Relaxed structures from a DFT study of MoO adsorbed on Mo(111)

They can include metastable forms and reference structures, such as a clean host or a free molecule. Learned potentials proposed many of the starting structures, and made any amorphous part.

A slab (Mo85O), relaxed in rev-vdW-DF2 with the first 42 atoms held:
86
Lattice="11.7814 0 0 -5.8907 10.203 0 0 0 25" pbc="T T F"
Mo 9.257 0.486 6
Mo 1.683 1.943 6
Mo 5.891 3.401 6
Mo -1.683 4.859 6
Mo 2.525 6.316 6
Mo 6.732 7.774 6
Mo -0.841 9.231 6
Mo 6.732 0.972 6.909
Mo -0.841 2.429 6.909
Mo 3.366 3.887 6.909
Mo 7.574 5.344 6.909
Mo 0 6.802 6.909
Mo 4.208 8.26 6.909
Mo -3.366 9.717 6.909
Mo 0 0 7.818
Mo 4.208 1.458 7.818
Mo 8.415 2.915 7.818
Mo 0.842 4.373 7.818
Mo 5.049 5.83 7.818
Mo -2.525 7.288 7.818
Mo 1.683 8.745 7.818
Mo 9.257 0.486 8.727
Mo 1.683 1.943 8.727
Mo 5.891 3.401 8.727
Mo -1.683 4.859 8.727
Mo 2.525 6.316 8.727
Mo 6.732 7.774 8.727
Mo -0.841 9.231 8.727
Mo 6.732 0.972 9.636
Mo -0.841 2.429 9.636
Mo 3.366 3.887 9.636
Mo 7.574 5.344 9.636
Mo 0 6.802 9.636
Mo 4.208 8.26 9.636
Mo -3.366 9.717 9.636
Mo 0 0 10.545
Mo 4.208 1.458 10.545
Mo 8.415 2.915 10.545
Mo 0.842 4.373 10.545
Mo 5.049 5.83 10.545
Mo -2.525 7.288 10.545
Mo 1.683 8.745 10.545
Mo -1.69 4.861 11.439
Mo 9.255 0.491 11.469
Mo 1.687 1.936 11.471
Mo 5.891 3.404 11.467
Mo 2.529 6.319 11.463
Mo 6.734 7.776 11.467
Mo -0.841 9.229 11.47
Mo 6.728 0.968 12.404
Mo -0.832 2.421 12.399
Mo 3.374 3.88 12.398
Mo 7.563 5.343 12.384
Mo 0.005 6.798 12.398
Mo 4.204 8.257 12.399
Mo -3.367 9.715 12.406
Mo 11.768 0.003 13.293
Mo 4.205 1.46 13.294
Mo 8.417 2.928 13.306
Mo 0.854 4.367 13.264
Mo 5.048 5.835 13.298
Mo -2.531 7.269 13.309
Mo 1.677 8.733 13.291
Mo -1.66 4.848 14.173
Mo 9.229 0.487 14.276
Mo 1.684 1.964 14.286
Mo 5.886 3.389 14.283
Mo 2.512 6.278 14.273
Mo 6.731 7.791 14.283
Mo -0.851 9.236 14.279
Mo 6.717 0.958 15.027
Mo -0.836 2.411 15.043
Mo 3.38 3.884 15.029
Mo 0.013 6.801 15.039
Mo 4.194 8.256 15.015
Mo -3.379 9.73 15.025
Mo 7.529 5.353 15.054
Mo 4.199 1.449 15.748
Mo 8.404 2.972 15.816
Mo 5.046 5.851 15.768
Mo -2.555 7.228 15.813
Mo 1.674 8.738 15.75
Mo 5.86 10.195 15.751
Mo 0.88 4.364 15.907
Mo -1.668 4.848 16.659
O -0.013 4.523 17.613

A slab (Mo85O), relaxed in rev-vdW-DF2 with the first 42 atoms held:
86
Lattice="11.7814 0 0 -5.8907 10.203 0 0 0 25" pbc="T T F"
Mo 9.257 0.486 6
Mo 1.683 1.943 6
Mo 5.891 3.401 6
Mo -1.683 4.859 6
Mo 2.525 6.316 6
Mo 6.732 7.774 6
Mo -0.841 9.231 6
Mo 6.732 0.972 6.909
Mo -0.841 2.429 6.909
Mo 3.366 3.887 6.909
Mo 7.574 5.344 6.909
Mo 0 6.802 6.909
Mo 4.208 8.26 6.909
Mo -3.366 9.717 6.909
Mo 0 0 7.818
Mo 4.208 1.458 7.818
Mo 8.415 2.915 7.818
Mo 0.842 4.373 7.818
Mo 5.049 5.83 7.818
Mo -2.525 7.288 7.818
Mo 1.683 8.745 7.818
Mo 9.257 0.486 8.727
Mo 1.683 1.943 8.727
Mo 5.891 3.401 8.727
Mo -1.683 4.859 8.727
Mo 2.525 6.316 8.727
Mo 6.732 7.774 8.727
Mo -0.841 9.231 8.727
Mo 6.732 0.972 9.636
Mo -0.841 2.429 9.636
Mo 3.366 3.887 9.636
Mo 7.574 5.344 9.636
Mo 0 6.802 9.636
Mo 4.208 8.26 9.636
Mo -3.366 9.717 9.636
Mo 0 0 10.545
Mo 4.208 1.458 10.545
Mo 8.415 2.915 10.545
Mo 0.842 4.373 10.545
Mo 5.049 5.83 10.545
Mo -2.525 7.288 10.545
Mo 1.683 8.745 10.545
Mo 5.885 3.406 11.437
Mo 9.25 0.491 11.465
Mo 1.68 1.947 11.472
Mo -1.682 4.857 11.464
Mo 2.53 6.318 11.474
Mo 6.734 7.771 11.464
Mo -0.842 9.236 11.465
Mo 6.732 0.967 12.397
Mo -0.837 2.424 12.397
Mo 3.355 3.895 12.411
Mo 7.579 5.346 12.377
Mo 0.007 6.796 12.393
Mo 4.202 8.26 12.397
Mo -3.367 9.712 12.392
Mo 4.19 1.465 13.295
Mo 8.405 2.921 13.307
Mo 0.85 4.377 13.303
Mo 5.049 5.824 13.306
Mo -2.522 7.281 13.282
Mo 1.668 8.756 13.297
Mo 5.881 10.195 13.29
Mo 5.887 3.403 14.18
Mo 9.262 0.474 14.269
Mo 1.668 1.944 14.268
Mo -1.666 4.846 14.266
Mo 2.553 6.309 14.304
Mo 6.72 7.771 14.264
Mo -0.849 9.218 14.266
Mo -0.843 2.412 15.021
Mo 7.627 5.369 15.045
Mo -0.002 6.799 15.016
Mo 4.189 8.283 15.029
Mo -3.374 9.691 15.011
Mo 6.732 0.963 15.069
Mo 3.285 3.884 15.157
Mo 5.871 10.197 15.746
Mo 4.181 1.38 15.795
Mo 8.402 2.961 15.829
Mo 0.777 4.399 15.781
Mo 5.136 5.89 15.803
Mo -2.512 7.283 15.761
Mo 1.663 8.748 15.763
Mo 5.869 3.507 16.599
O 3.973 3.001 17.013
